Relaxed structures: amorphous SiO2/HfO2 with an oxide layer of 75% Ag and 25% La

Each slab has the added oxide between SiO2 below and HfO2 above. Learned potentials melted, quenched and relaxed it. DFT then relaxed only its middle, for up to 12 steps.

A slab (Ag6Hf24La2O102Si24), relaxed in r2SCAN:
158
Lattice="10.5 0 0 0 10.5 0 0 0 29" pbc="T T F"
O 4.413 2.258 5.471
O 3.94 5.146 5.521
O 2.058 3.404 5.66
O 4.41 7.723 5.775
O 2.868 0.084 5.932
O 1.858 6.798 5.931
O 5.436 10.142 5.862
Si 3.628 3.621 6.005
O 9.622 7.086 5.979
O 7.02 7.79 6.137
Si 4.308 0.776 6.22
O 0.536 1.276 6.169
Si 3.434 6.524 6.257
O 0.703 9.109 6.35
Si 5.616 8.594 6.426
O 10.113 3.799 6.501
Si 0.883 2.815 6.589
O 7.891 5.193 6.61
Si 0.564 7.515 6.607
Si 8.194 6.815 6.731
Si 1.424 10.497 6.668
O 8.135 2.381 7.322
Si 8.693 3.921 7.274
O 3.928 3.719 7.594
O 4.317 1.161 7.811
O 3.536 6.479 7.867
O 5.439 8.671 8.043
O 1.507 2.741 8.105
O 0.491 7.145 8.204
O 1.609 0.13 8.29
O 6.822 0.281 8.34
O 8.406 7.182 8.311
Si 4.563 2.6 8.549
Si 7.302 1.797 8.606
O 6.127 2.892 8.646
O 8.848 4.271 8.835
Si 1.221 1.483 9.092
Si 2.566 6.376 9.171
Si 9.74 7.282 9.25
Si 6.03 9.64 9.194
O 10.128 1.483 9.267
O 2.095 5.031 9.725
O 9.814 8.756 9.907
O 2.466 7.715 10.04
O 7.82 1.819 10.143
O 4.093 2.623 10.072
O 4.808 10.134 10.114
O 7.039 8.852 10.194
Si 8.86 4.685 10.376
O 9.707 6.103 10.383
O 1.835 1.684 10.592
Si 9.353 1.847 10.623
O 7.378 4.891 10.948
O 9.601 3.398 11.144
Si 3.241 2.123 11.341
Si 9.909 9.479 11.386
O 9.614 0.588 11.596
Si 2.152 8.118 11.633
O 0.973 9.253 11.716
Si 4.575 9.965 11.72
Si 7.111 8.588 11.819
Ag 1.446 4.706 11.961
O 3.867 0.852 12.118
O 6.682 7.088 12.148
O 3.564 8.766 12.089
O 8.686 8.805 12.237
Si 6.723 5.475 12.345
O 6.019 9.653 12.4
O 3.226 3.274 12.492
O 1.696 6.877 12.49
O 5.192 5.001 12.605
Si 4.475 3.819 13.536
O 7.661 4.964 13.54
O 5.554 2.672 13.777
Ag 9.916 5.016 13.759
Ag 10.456 7.749 13.972
La 8.076 2.186 14.086
O 10.457 2.65 14.133
Ag 2.323 6.271 14.66
O 7.379 0.295 14.795
Ag 4.892 0.877 14.841
O 0.888 9.651 14.84
O 3.865 4.422 14.917
Ag 2.89 9.19 14.907
O 7.16 7.896 15.184
O 0.526 5.006 15.666
La 7.132 5.859 15.808
O 4.758 9.393 15.809
Hf 0.153 3.01 16.046
O 9.811 7.844 16.048
O 8.667 2.944 16.093
Hf 7.071 9.537 16.278
Hf 0.314 9.644 16.712
O 0.3 1.197 16.964
Hf 3.649 4.526 17.081
O 5.21 5.906 17.068
Hf 0.127 6.4 17.079
O 2.156 3.072 17.24
O 2.269 6.097 17.177
O 8.816 10.149 17.235
O 5.831 0.626 17.339
O 8.86 5.503 17.289
O 2.357 10.355 17.393
Hf 4.317 9.791 17.755
O 6.149 8.474 17.926
O 4.838 3.297 17.971
O 0.89 8.164 18.024
Hf 1.867 1.482 18.519
Hf 9.054 1.275 18.596
O 10.24 3.031 18.551
O 7.632 2.933 18.749
Hf 5.851 1.901 18.892
Hf 5.541 6.829 18.857
O 3.81 8.227 18.939
Hf 8.918 4.484 18.969
Hf 2.231 7.051 18.991
O 3.864 0.801 19.217
O 0.275 5.735 19.204
O 3.77 5.641 19.301
O 0.287 0.455 19.358
O 7.357 0.505 19.424
O 7.18 5.686 19.369
O 5.54 1.749 20.989
O 9.041 1.749 20.989
O 2.039 1.751 20.991
O 2.039 7.002 20.999
O 5.539 7 20.994
O 9.044 6.998 20.997
O 2.042 4.476 21.191
O 5.54 4.475 21.19
O 9.043 4.473 21.189
O 2.042 9.724 21.188
O 5.542 9.723 21.186
O 9.046 9.722 21.189
Hf 0.293 0.338 21.476
Hf 3.792 0.338 21.474
Hf 7.294 0.336 21.473
Hf 0.292 5.59 21.483
Hf 3.791 5.59 21.482
Hf 7.293 5.587 21.48
Hf 2.041 3.002 22.577
Hf 5.541 2.999 22.575
Hf 9.042 2.999 22.575
Hf 2.042 8.254 22.581
Hf 5.542 8.252 22.578
Hf 9.044 8.252 22.579
O 0.289 1.706 22.948
O 3.794 1.707 22.945
O 7.292 1.707 22.943
O 7.289 6.959 22.948
O 0.292 4.147 23.005
O 3.79 4.148 23.005
O 7.292 4.148 23.003
O 0.29 6.957 22.957
O 3.797 6.958 22.953
O 0.294 9.399 23.004
O 3.791 9.4 23.001
O 7.294 9.4 23

A slab (Ag6Hf24La2O102Si24), relaxed in r2SCAN:
158
Lattice="10.5 0 0 0 10.5 0 0 0 29" pbc="T T F"
O 0.461 9.756 5.312
O 0.655 1.933 5.418
O 9.621 7.134 5.508
O 3.019 0.403 5.745
O 9.746 4.379 5.812
Si 1.363 0.512 5.922
Si 9.87 8.713 6.006
O 8.379 9.39 5.996
Si 10.28 2.947 6.403
O 5.738 10.232 6.425
Si 9.252 5.818 6.455
Si 4.124 10.233 6.803
O 8.962 2.128 6.941
O 7.651 5.815 6.861
O 4.944 6.432 6.939
O 3.642 8.702 6.863
Si 7.14 9.61 7.053
O 2.16 6.698 7.402
O 1.25 0.537 7.538
O 0.056 8.493 7.459
Si 3.674 7.267 7.574
O 0.745 3.134 7.718
Si 6.43 6.566 7.653
O 6.796 8.162 7.716
O 10.139 5.967 7.812
Si 0.728 7.141 8.054
O 7.773 0.113 8.166
O 4.055 0.388 8.296
Si 8.644 1.46 8.392
Si 0.999 1.764 8.575
O 7.662 2.591 9.037
O 10.038 1.368 9.248
O 6.143 5.999 9.175
O 3.961 7.389 9.169
O 4.898 2.515 9.377
Si 3.797 1.323 9.576
O 2.261 1.878 9.566
O 0.825 7.384 9.653
Si 6.402 2.449 10.001
Si 5.061 6.725 10.187
O 6.594 1.011 10.743
Ag 9.78 8.256 10.791
O 4.081 0.591 11.008
Ag 0.759 5.739 11.001
O 6.413 3.615 11.121
O 4.104 5.735 11.057
O 5.966 7.716 11.087
O 8.288 9.217 11.821
Si 5.484 0.611 11.872
O 1.959 4.271 12.073
Si 6.871 8.504 12.235
Si 3.344 5.159 12.381
Si 5.772 3.447 12.599
O 5.862 9.762 12.629
O 5.511 1.869 12.914
Ag 1.317 7.765 12.911
O 0.2 2.216 13.022
Ag 8.785 3.476 12.971
O 4.341 4.043 12.953
Ag 9.297 6.325 13.279
Si 1.129 3.498 13.409
O 6.763 4.428 13.418
O 3.06 6.292 13.467
O 7.2 7.57 13.489
O 1.423 9.887 13.632
O 0.152 4.689 13.93
La 9.586 0.179 13.956
O 2.318 3.141 14.419
O 7.815 1.864 14.553
O 9.869 8.016 14.938
O 3.543 8.674 14.904
Si 2.399 9.851 14.937
Si 6.536 4.938 14.986
O 5.451 6.107 15.242
O 7.981 5.391 15.438
O 2.853 0.788 15.474
Hf 3.568 6.785 15.477
O 5.847 3.529 15.57
O 1.518 6.595 15.718
Si 6.87 2.153 15.821
Hf 3.647 2.696 15.83
La 7.589 7.834 15.83
Ag 9.723 3.705 15.864
Si 0.542 7.874 16.026
O 8.669 10.237 16.026
O 1.351 9.298 16.117
O 5.574 1.222 16.187
O 3.062 4.475 16.64
O 7.788 2.521 17.129
O 6.214 8.858 17.377
O 3.348 7.001 17.523
O 0.137 7.432 17.541
O 0.106 1.955 17.601
O 3.395 1.904 17.7
Hf 1.74 5.701 17.841
O 3.45 9.69 17.822
Hf 8.888 0.507 17.863
O 7.631 6.454 17.887
Hf 5.225 0.1 17.981
O 10.209 4.959 17.996
Hf 1.837 0.359 18.176
O 0.074 10.008 18.151
O 7.015 0.726 18.565
Si 8.779 5.58 18.636
O 5.399 3.883 18.848
O 1.895 4.122 19.117
O 8.56 9.157 19.102
Hf 6.943 2.671 19.235
Hf 6.785 8.051 19.224
Hf 0.02 3.064 19.251
Hf 3.68 3.081 19.33
Hf 3.55 8.143 19.273
O 8.42 4.161 19.351
Hf 0.003 8.397 19.36
O 1.757 6.787 19.628
O 5.24 9.335 19.631
O 1.846 9.361 19.641
O 5.072 1.538 19.738
O 1.719 1.638 19.745
O 8.982 1.694 19.714
O 9.117 6.683 19.795
O 5.218 6.819 19.765
O 0.033 2.722 21.398
O 3.53 2.724 21.396
O 7.032 2.725 21.396
O 0.035 7.975 21.392
O 3.533 7.974 21.394
O 7.035 7.975 21.393
O 0.032 0.196 21.592
O 3.532 0.197 21.589
O 7.034 0.199 21.59
O 0.03 5.447 21.593
O 3.533 5.447 21.591
O 7.03 5.447 21.591
Hf 1.782 1.311 21.88
Hf 5.283 1.311 21.878
Hf 8.784 1.312 21.881
Hf 1.781 6.561 21.876
Hf 5.282 6.562 21.877
Hf 8.78 6.561 21.878
Hf 0.031 3.975 22.982
Hf 3.532 3.974 22.98
Hf 7.03 3.975 22.98
Hf 0.032 9.222 22.979
Hf 3.532 9.225 22.978
Hf 7.033 9.226 22.978
O 1.781 7.929 23.347
O 5.284 7.931 23.348
O 8.782 7.93 23.349
O 1.782 2.679 23.353
O 5.281 2.678 23.351
O 8.783 2.68 23.353
O 1.782 5.12 23.404
O 5.282 5.121 23.405
O 8.778 5.12 23.407
O 1.783 10.37 23.406
O 5.282 10.371 23.402
O 8.781 10.371 23.407

A slab (Ag6Hf24La2O102Si24), relaxed in r2SCAN:
158
Lattice="10.5 0 0 0 10.5 0 0 0 29" pbc="T T F"
O 3.448 8.718 5.276
O 0.634 7.739 5.431
O 6.03 9.548 5.406
O 8.596 8.468 5.765
O 4.009 0.845 5.873
O 7.993 0.663 6.038
Si 2.166 7.961 6.002
Si 4.506 9.771 5.987
O 9.42 3.087 6.156
O 9.349 5.873 6.248
O 2.666 6.396 6.228
Si 7.485 9.611 6.179
O 3.148 3.468 6.34
Si 9.773 7.464 6.321
O 10.472 0.589 6.422
Si 9.185 1.55 6.716
Si 3.411 1.947 6.935
Si 2.521 4.906 6.936
Si 9.834 4.478 6.961
O 0.948 4.583 7.11
O 1.863 9.152 7.117
Si 1.078 0.036 7.478
O 2.069 1.305 7.593
O 4.611 9.432 7.585
O 7.209 9.273 7.742
O 10.144 7.732 7.897
O 4.399 2.02 8.233
O 8.902 1.745 8.316
O 3.348 5.159 8.294
O 9.188 4.302 8.45
Si 5.838 8.989 8.54
O 0.243 10.16 8.818
O 5.655 7.423 8.928
Si 10.208 8.641 9.241
Si 9.175 2.97 9.363
Si 4.396 1.995 9.851
Si 3.281 4.868 9.893
O 8.737 8.691 9.89
O 6.271 9.729 9.937
O 0.163 2.857 10.007
O 3.659 3.353 10.271
O 0.664 7.989 10.369
O 3.735 0.62 10.456
O 5.851 2.07 10.501
O 1.772 4.997 10.456
Si 5.192 7.267 10.498
O 8.128 3.063 10.566
O 4.364 5.882 10.589
Si 7.438 8.895 10.796
O 4.166 8.482 10.947
Si 0.817 3.859 11.178
O 6.643 7.528 11.221
Ag 0.584 0.904 11.48
Si 6.859 2.793 11.53
Si 4.092 9.991 11.574
O 10.062 4.629 11.826
Si 0.534 7.789 11.997
O 7.899 9.8 12.036
O 1.575 2.832 12.123
O 6.223 4.089 12.243
O 9.638 7.092 12.449
O 5.382 10.32 12.515
O 0.454 9.351 12.585
O 7.237 1.737 12.718
O 2.963 9.997 12.728
O 1.703 7.046 12.75
Si 6.922 0.176 12.99
Si 9.619 5.565 13.09
Ag 3.63 6.467 13.082
Si 6.486 5.118 13.524
O 8.087 5.307 13.503
O 5.643 6.467 13.467
Si 1.612 9.848 13.636
Ag 2.385 3.599 13.875
O 0.048 5.288 14.35
O 1.155 0.7 14.376
O 6.975 10.172 14.502
O 1.97 8.884 14.889
O 6.138 4.4 14.967
La 4.804 9.163 15.045
Ag 8.533 8.826 15.161
O 3.124 4.645 15.491
La 1.505 6.539 15.52
Ag 7.872 3.545 15.937
O 3.508 0.162 16.127
O 4.401 7.242 16.084
O 9.909 7.566 16.148
Hf 1.508 0.147 16.31
Hf 4.764 4.985 16.457
O 9.974 10.321 16.742
Ag 4.507 1.753 16.858
O 9.444 3.032 17.277
O 1.204 1.712 17.583
O 5.481 3.393 17.579
O 5.6 9.332 17.648
O 1.473 9.055 17.708
O 6.091 6.137 17.756
O 3.499 5.855 17.933
O 0.778 5.977 17.875
Hf 9.954 8.176 18.004
Hf 9.545 1.127 18.114
Hf 4.694 7.554 18.114
Hf 9.688 4.715 18.33
O 7.569 1.295 18.491
O 8.757 6.538 18.64
O 8.6 9.464 18.782
Hf 6.704 9.884 19.231
Hf 6.356 2.753 19.313
O 7.971 4.12 19.286
Hf 2.12 5.734 19.389
Hf 1.857 2.223 19.457
O 2.836 3.914 19.457
Hf 7.003 5.939 19.508
O 2.906 0.602 19.557
O 3.233 7.73 19.598
Hf 2.061 9.298 19.611
O 5.98 7.854 19.802
O 5.58 0.935 19.943
O 0.108 1.001 19.855
O 0.325 4.304 19.857
O 0.441 7.989 19.882
O 5.572 4.512 19.999
O 1.509 6.112 21.55
O 1.506 2.624 21.555
O 6.756 2.614 21.556
O 6.758 6.116 21.553
O 1.508 9.615 21.554
O 6.759 9.61 21.555
O 4.231 2.613 21.749
O 9.479 2.618 21.746
O 4.233 6.113 21.746
O 9.482 6.116 21.743
O 4.233 9.612 21.746
O 9.484 9.618 21.748
Hf 0.097 0.869 22.039
Hf 5.347 0.863 22.04
Hf 0.1 4.367 22.036
Hf 5.348 4.365 22.038
Hf 0.1 7.864 22.034
Hf 5.351 7.863 22.039
Hf 2.763 2.615 23.137
Hf 8.013 2.615 23.139
Hf 2.764 6.112 23.134
Hf 8.016 6.114 23.136
Hf 2.764 9.612 23.137
Hf 8.014 9.613 23.138
O 1.47 0.87 23.508
O 6.72 0.864 23.509
O 1.471 4.37 23.512
O 6.722 4.367 23.509
O 1.472 7.864 23.506
O 6.723 7.865 23.512
O 3.91 0.861 23.562
O 9.161 0.866 23.564
O 3.913 4.363 23.562
O 9.164 4.365 23.562
O 3.913 7.862 23.563
O 9.164 7.863 23.559

A slab (Ag6Hf24La2O102Si24), relaxed in r2SCAN:
158
Lattice="10.5 0 0 0 10.5 0 0 0 29" pbc="T T F"
O 0.962 0.732 5.435
O 6.463 9.793 5.381
O 8.982 10.395 5.442
O 8.366 7.775 5.619
O 3.79 0.089 5.663
O 9.45 2.54 5.683
O 7.145 3.904 5.762
Si 9.97 1.032 6.043
O 9.337 5.275 5.992
Si 7.912 9.303 5.96
O 4.889 5.607 6.066
O 4.597 8.189 6.11
Si 5.062 9.721 6.22
Si 2.286 0.317 6.299
O 4.737 3.018 6.306
Si 8.681 3.822 6.33
Si 5.747 4.28 6.497
Si 9.066 6.73 6.674
Si 4.341 6.861 6.971
O 0.046 7.358 7.004
O 1.889 9.407 7.011
O 2.49 1.681 7.173
O 2.732 6.909 7.316
Si 3.699 2.698 7.495
Si 1.471 7.931 7.568
O 7.829 9.237 7.594
O 9.979 0.842 7.659
O 5.452 10.163 7.759
O 8.011 6.479 7.934
O 8.748 3.639 7.95
O 3.157 4.156 8.036
O 6.177 4.528 8.048
O 5.326 6.929 8.28
Si 6.807 9.943 8.649
O 4.516 2.015 8.714
O 0.675 4.201 8.674
Si 6.609 5.971 8.655
O 7.795 0.693 9.195
Si 9.451 0.763 9.169
Si 9.725 3.662 9.23
O 1.308 8.14 9.164
Si 2.171 4.152 9.316
O 3.044 0.117 9.929
O 9.849 2.162 9.867
Si 3.566 1.614 10.011
O 6.389 9.195 9.996
O 10.137 10.048 10.004
O 2.391 2.749 10.105
O 2.512 5.402 10.244
O 6.849 6.005 10.217
O 8.993 4.48 10.411
Si 0.579 8.795 10.431
Si 7.755 5.122 11.247
O 10.211 7.66 11.257
La 4.33 9.279 11.274
O 4.504 1.712 11.354
Ag 7.505 1.659 11.459
O 4.116 7.111 11.575
Si 3.139 5.869 11.67
Ag 7.59 8.412 11.685
O 1.64 8.891 11.73
O 6.655 4.019 11.804
O 3.976 4.615 12.31
O 8.27 6.069 12.387
O 1.804 6.289 12.542
Si 0.818 7.591 12.523
Si 5.455 4.253 12.93
Si 4.453 1.515 12.995
O 5.233 0.117 13.202
O 2.935 1.415 13.543
O 8.39 1.643 13.461
O 5.243 2.791 13.625
O 7.651 8.138 13.829
O 0.215 7.848 13.945
O 5.898 5.415 13.957
O 8.719 4.3 14.282
Hf 7.861 6.209 14.381
Si 8.945 2.729 14.547
La 7.329 10.246 14.553
O 0.084 2.444 14.737
Ag 3.928 6.139 14.851
Hf 1.624 1.21 15.012
Ag 0.664 4.757 15.261
O 1.412 9.814 15.404
Ag 3.493 9.178 15.593
O 5.659 8.992 15.755
O 8.189 2.346 15.937
O 2.02 6.511 15.857
O 9.334 6.529 15.864
Hf 0.286 8.123 16
O 9.127 9.534 16.035
O 6.797 6.488 16.281
O 2.615 1.819 16.541
Si 5.911 7.796 16.799
O 4.485 7.334 17.375
O 4.125 4.528 17.651
O 9.477 4.454 17.684
Hf 8.419 6.182 17.707
O 1.599 8.1 17.708
O 1.579 4.586 17.769
Hf 2.691 6.371 17.834
O 9.807 1.055 17.881
Hf 8.191 2.6 17.92
O 9.64 7.917 17.932
Hf 8.472 9.885 17.908
O 7.186 0.88 18.013
Hf 2.796 3.046 18.047
O 6.997 8.298 17.96
O 6.94 4.27 18.368
Hf 5.188 4.498 19.336
O 1.279 2.701 19.355
Hf 0.128 4.538 19.352
O 1.233 6.296 19.483
Hf 0.484 8.177 19.467
O 1.401 9.934 19.509
Hf 0.249 1.002 19.623
O 4.061 2.88 19.67
O 4.024 6.138 19.726
O 9.071 6.094 19.703
Ag 5.953 7.368 19.702
O 9.214 2.798 19.78
O 9.302 9.753 19.784
O 2.133 1.02 21.395
O 7.386 1.026 21.381
O 2.134 4.509 21.402
O 7.386 4.522 21.381
O 2.136 8.008 21.394
O 7.389 8.02 21.378
O 4.657 1.022 21.578
O 9.911 1.022 21.59
O 4.659 4.52 21.584
O 9.912 4.52 21.593
O 4.66 8.018 21.575
O 9.915 8.022 21.585
Hf 3.539 2.77 21.88
Hf 8.796 2.772 21.873
Hf 3.542 6.268 21.88
Hf 8.797 6.272 21.869
Hf 3.543 9.768 21.872
Hf 8.798 9.772 21.87
Hf 0.879 1.018 22.981
Hf 6.127 1.022 22.963
Hf 0.877 4.517 22.986
Hf 6.131 4.522 22.966
Hf 0.879 8.017 22.979
Hf 6.13 8.021 22.961
O 7.418 2.775 23.338
O 7.418 6.276 23.333
O 2.17 9.763 23.343
O 7.418 9.772 23.331
O 2.17 2.762 23.359
O 4.979 2.771 23.4
O 10.227 2.769 23.41
O 2.169 6.266 23.354
O 4.979 6.275 23.4
O 10.226 6.272 23.406
O 4.979 9.772 23.393
O 10.228 9.769 23.407

A slab (Ag6Hf24La2O102Si24), relaxed in r2SCAN:
158
Lattice="10.5 0 0 0 10.5 0 0 0 29" pbc="T T F"
O 3.967 4.629 5.396
O 3.258 1.998 5.632
O 1.226 3.705 5.688
O 4.621 7.228 5.729
Si 2.859 3.557 5.991
O 6.643 5.344 6.059
Si 5.016 5.669 6.143
O 9.304 4.615 6.439
O 6.356 9.007 6.394
O 3.869 9.921 6.448
O 9.648 1.973 6.46
O 8.404 7.239 6.497
O 8.76 9.915 6.621
Si 10.417 3.417 6.67
Si 4.815 8.59 6.663
Si 8.084 5.656 6.824
Si 3.644 0.997 6.878
Si 7.81 8.662 7.026
Si 8.967 0.831 7.409
O 5.014 1.647 7.467
O 2.965 3.715 7.603
O 4.716 5.544 7.721
O 2.458 1.23 8.021
O 7.546 1.38 7.967
O 0.539 3.223 8.189
O 4.599 8.04 8.193
O 2.336 6.853 8.377
O 8.011 5.58 8.453
Si 6.07 1.26 8.614
Si 2.073 2.758 8.555
Si 3.93 6.607 8.619
O 9.85 0.458 8.703
O 7.625 8.585 8.659
O 5.637 10.237 8.982
O 10.43 6.488 9.177
O 0.984 8.976 9.268
Si 1.215 7.398 9.474
Si 9.034 5.797 9.713
Si 6.767 9.351 9.738
Si 0.224 10.29 9.881
O 6.068 2.025 10.061
O 2.622 2.898 10.067
O 4.177 6.499 10.234
O 1.033 1.061 10.466
O 9.366 4.384 10.511
O 7.658 10.469 10.51
O 6.155 8.248 10.684
O 8.268 6.667 10.88
O 1.476 7.157 11.066
O 3.386 0.422 11.198
Si 6.734 1.091 11.238
Si 2.354 1.675 11.174
O 10.038 9.692 11.21
Si 4.971 7.405 11.331
O 5.746 0.171 12.088
Si 9.406 4.352 12.15
O 4.108 8.53 12.133
O 5.822 6.312 12.223
O 7.51 2.042 12.255
Si 7.49 6.416 12.305
Si 4.225 10.183 12.379
Ag 2.69 4.534 12.506
Si 0.835 6.921 12.548
O 2.412 2.442 12.579
O 10.418 5.553 12.571
O 7.913 4.846 12.689
Si 10.416 9.799 12.794
O 9.73 2.944 12.891
O 0.028 8.177 13.166
O 1.249 10.477 13.296
O 9.187 0.243 13.411
Si 8.661 1.774 13.428
O 2.103 6.475 13.452
O 7.89 7.363 13.511
O 4 0.15 13.877
La 6.176 3.709 14.405
Ag 3.323 7.658 14.636
Ag 6.349 8.089 14.691
La 2.274 1.453 14.84
O 7.865 2.126 14.775
Ag 1.54 5.019 14.993
Ag 5.868 0.427 15.233
O 4.306 3.053 15.463
O 0.926 3.127 15.631
Ag 8.543 6.322 15.567
O 4.686 8.714 15.72
O 7.059 4.576 16.174
O 9.687 4.633 17.329
O 2.508 9.828 17.335
O 6.375 10.038 17.339
O 2.611 1.956 17.378
O 2.588 4.535 17.388
O 9.632 7.357 17.392
O 9.659 9.84 17.441
O 9.594 2.095 17.463
O 6.155 2.341 17.463
Hf 4.21 3.235 17.491
O 2.589 7.341 17.485
O 6.24 7.454 17.528
Hf 0.827 3.385 17.629
Hf 7.999 3.388 17.581
Hf 4.329 8.641 17.648
Hf 0.866 8.671 17.86
Hf 7.918 8.765 17.883
O 4.654 4.891 18.659
Hf 6.169 0.863 18.921
Hf 2.682 5.932 18.893
Hf 9.659 5.973 18.913
Hf 2.635 0.7 18.961
Hf 9.649 0.774 18.973
O 7.778 4.884 18.956
Hf 6.17 6.138 19.008
O 4.433 10.14 19.036
O 0.891 4.894 19.163
O 0.891 10.078 19.291
O 7.901 10.135 19.327
O 0.905 2.116 19.367
O 4.338 2.145 19.35
O 7.896 2.167 19.387
O 0.849 7.386 19.41
O 4.383 7.355 19.401
O 7.966 7.415 19.444
O 2.648 0.994 21.075
O 6.144 0.996 21.073
O 9.643 0.993 21.07
O 2.647 6.244 21.073
O 6.14 6.244 21.075
O 9.646 6.243 21.07
O 2.648 3.521 21.266
O 6.142 3.522 21.267
O 9.647 3.519 21.265
O 2.648 8.77 21.266
O 6.143 8.772 21.265
O 9.645 8.771 21.265
Hf 0.897 2.405 21.553
Hf 4.395 2.403 21.557
Hf 7.894 2.405 21.555
Hf 0.896 7.656 21.552
Hf 4.396 7.653 21.556
Hf 7.894 7.656 21.554
Hf 2.647 4.99 22.657
Hf 6.144 4.989 22.659
Hf 9.647 4.99 22.654
Hf 2.648 10.24 22.657
Hf 6.146 10.241 22.657
Hf 9.646 10.243 22.655
O 0.892 1.036 23.027
O 4.399 1.034 23.033
O 7.898 1.035 23.03
O 0.893 6.284 23.023
O 4.395 6.283 23.031
O 7.897 6.282 23.024
O 0.899 3.842 23.08
O 4.394 3.84 23.088
O 7.895 3.841 23.081
O 0.898 9.095 23.078
O 4.396 9.091 23.084
O 7.895 9.092 23.081

A slab (Ag6Hf24La2O102Si24), relaxed in r2SCAN:
158
Lattice="10.5 0 0 0 10.5 0 0 0 29" pbc="T T F"
O 2.502 4.258 5.204
O 5.231 5.897 5.426
O 10.445 3.09 5.622
Si 3.899 4.96 5.853
O 7.493 2.953 6.047
O 7.966 6.501 6.082
Si 1.437 3.488 6.217
O 4.702 3.563 6.181
Si 9.06 3.06 6.562
Si 6.396 6.218 6.57
O 0.376 6.528 6.595
O 3.147 6.063 6.826
O 2.119 2.193 6.881
Si 6.14 3.351 6.93
Si 9.309 6.097 6.965
O 9.16 4.525 7.207
O 5.918 7.503 7.425
O 6.425 4.864 7.507
Si 1.668 5.991 7.516
O 9.197 1.808 7.596
O 1.319 4.409 7.576
O 5.834 2.175 8
O 3.481 0.656 8.245
O 5.696 10.062 8.164
Si 2.323 1.757 8.433
O 9.209 6.753 8.414
Si 6.169 8.598 8.585
Si 5.029 0.92 8.664
O 7.749 8.847 8.776
O 0.892 1.212 8.955
O 1.892 6.64 8.996
Si 9.854 1.72 9.078
O 2.982 2.904 9.354
O 9.12 0.47 9.701
Ag 5.763 4.543 9.741
O 5.48 7.835 9.838
O 9.74 3.041 9.991
O 8.181 5.205 9.981
Si 8.548 9.528 10.025
Si 8.991 6.729 10.072
O 5.254 1.018 10.267
O 9.625 8.379 10.351
Si 1.475 6.181 10.527
O 7.241 2.83 10.708
Si 8.505 3.833 10.741
O 10.384 6.164 10.803
Si 2.748 3.334 10.888
O 1.866 4.658 10.857
O 7.654 7.228 11.191
Si 6.031 7.435 11.308
O 7.61 9.952 11.284
O 4.224 3.762 11.436
O 2.294 7.106 11.617
Hf 6.667 1.129 11.681
O 2.133 2.127 11.734
O 5.434 5.997 11.839
O 5.499 8.637 12.219
O 8.75 4.195 12.299
Ag 0.235 8.428 12.447
O 0.466 0.158 12.546
Si 4.657 4.801 12.629
Si 1.147 1.564 12.907
O 0.051 2.705 13.196
Si 2.695 6.892 13.233
O 5.822 0.37 13.318
O 8.061 1.794 13.3
Ag 8.047 8.47 13.301
O 3.33 5.371 13.365
Si 9.013 3.113 13.494
O 5.553 3.921 13.615
Si 4.919 9.2 13.689
O 3.832 7.868 13.781
O 1.321 6.983 14.076
O 1.915 1.482 14.31
Ag 10.373 5.546 14.27
O 3.778 10.195 14.367
Ag 9.918 10.326 14.359
O 6.213 8.867 14.691
O 9.046 4.009 14.866
Hf 6.904 0.52 15.105
Si 3.185 0.964 15.167
O 4.096 2.329 15.234
Si 5.386 3.336 15.162
O 6.7 2.467 15.444
Ag 5.712 7.138 15.989
O 8.629 10.315 15.993
O 5.195 4.646 16.074
O 5.632 0.24 16.522
O 2.553 0.509 16.585
La 2.312 5.029 17.115
La 8.799 4.511 17.261
O 7.096 6.035 17.717
O 4.085 6.39 17.681
O 0.455 3.676 17.79
O 0.318 8.657 17.831
O 7.271 8.64 17.915
O 6.973 3.395 17.951
O 3.784 3.606 17.992
Hf 9.038 9.821 17.968
Hf 5.487 4.866 18.197
O 3.783 9.118 18.163
Hf 1.889 10.058 18.19
Hf 5.707 9.992 18.311
O 10.461 0.711 18.383
O 7.641 0.564 18.703
O 1.912 6.386 19.038
O 9.207 6.26 19.178
O 2.209 1.115 19.373
O 5.258 1.122 19.381
Hf 0.422 2.455 19.378
Hf 7.334 7.268 19.41
Hf 3.784 7.483 19.407
Hf 7.107 2.261 19.537
Hf 0.278 7.445 19.526
Hf 3.705 2.424 19.569
O 5.522 6.255 19.738
O 9.012 3.124 19.824
O 9.042 8.783 19.9
O 5.489 3.597 20.007
O 5.589 8.73 19.979
O 1.973 8.808 19.971
O 2.014 3.567 20.05
O 0.269 2.341 21.619
O 3.766 2.341 21.62
O 7.268 2.343 21.619
O 0.27 7.591 21.621
O 3.767 7.591 21.622
O 7.271 7.592 21.621
O 0.274 4.868 21.816
O 3.773 4.867 21.816
O 7.274 4.87 21.813
O 0.273 10.117 21.815
O 3.772 10.117 21.816
O 7.273 10.118 21.813
Hf 2.022 3.752 22.105
Hf 5.523 3.754 22.103
Hf 9.023 3.755 22.103
Hf 2.022 9.003 22.107
Hf 5.522 9.005 22.105
Hf 9.022 9.004 22.106
Hf 0.273 1.09 23.203
Hf 3.773 1.09 23.204
Hf 7.273 1.09 23.202
Hf 0.275 6.339 23.206
Hf 3.775 6.337 23.206
Hf 7.274 6.339 23.205
O 2.019 2.382 23.578
O 5.52 2.384 23.574
O 9.02 2.384 23.575
O 2.025 5.191 23.631
O 5.525 5.192 23.629
O 9.024 5.192 23.629
O 2.02 7.632 23.581
O 5.52 7.633 23.577
O 9.022 7.634 23.579
O 2.023 10.441 23.63
O 5.524 10.442 23.628
O 9.023 10.442 23.629
